Relaxed structures: I4/mmm In(001) on Fm-3m La(100)

5 cells of In(001) on 4 of La(100), with [2-10] along [011]; the film is strained by +0.5% and +0.5% in the plane and −0.8% along its normal. The learned potential PET-MAD placed the film on the substrate, for up to three pairs of terminations. DFT then relaxed up to 6 Å on each side of the interface, with the rest of the substrate held and the rest of the film rigid, and the same atoms of each slab alone.

The interface (In25La20), relaxed in r2SCAN+rVV10:
45
Lattice="7.4313 0 0 0 7.4313 0 0 0 35.84" pbc="T T F"
La 0.004 3.695 7.055
La 3.72 3.695 7.055
La 0.004 7.411 7.055
La 3.72 7.411 7.055
La 1.865 1.846 9.403
La 5.58 1.846 9.403
La 1.865 5.562 9.403
La 5.58 5.562 9.403
La 0 0 12.121
La 3.716 0 12.121
La 0 3.716 12.121
La 3.716 3.716 12.121
La 2.078 2.09 14.613
La 5.364 2.043 14.687
La 2.046 5.363 14.662
La 5.386 5.393 14.784
La 7.407 7.4 16.487
La 0.034 3.517 16.937
La 3.5 0.025 16.974
La 3.566 3.596 18.364
In 5.796 5.792 18.731
In 5.776 1.331 18.959
In 1.285 5.772 19.018
In 1.348 1.388 19.335
In 3.617 6.793 20.571
In 6.748 3.553 20.681
In 2.042 4.189 21.749
In 4.313 2.033 21.891
In 1.057 0.222 22.135
In 5.809 5.889 22.319
In 6.433 0.742 24.504
In 1.974 2.228 24.504
In 4.947 3.714 24.504
In 0.488 5.201 24.504
In 3.46 6.687 24.504
In 4.204 1.48 26.841
In 7.177 2.966 26.841
In 2.718 4.452 26.841
In 5.691 5.938 26.841
In 1.232 7.425 26.841
In 6.434 0.741 29.179
In 1.975 2.227 29.179
In 4.948 3.713 29.179
In 0.489 5.199 29.179
In 3.462 6.685 29.179

The strained slab of I4/mmm In(001) alone (In25), relaxed in r2SCAN+rVV10:
25
Lattice="7.4313 0 0 0 7.4313 0 0 0 22.4" pbc="T T F"
In 6.57 0.619 6.45
In 2.114 2.105 6.437
In 5.093 3.601 6.441
In 0.624 5.073 6.444
In 3.592 6.563 6.435
In 4.338 1.365 8.831
In 7.314 2.848 8.845
In 2.855 4.333 8.839
In 5.822 5.825 8.844
In 1.369 7.307 8.839
In 6.571 0.621 11.201
In 2.112 2.107 11.201
In 5.084 3.594 11.201
In 0.626 5.08 11.201
In 3.598 6.566 11.201
In 4.342 1.359 13.538
In 7.315 2.845 13.538
In 2.856 4.332 13.538
In 5.828 5.818 13.538
In 1.37 7.304 13.538
In 6.572 0.62 15.875
In 2.113 2.106 15.875
In 5.086 3.592 15.875
In 0.627 5.079 15.875
In 3.599 6.565 15.875
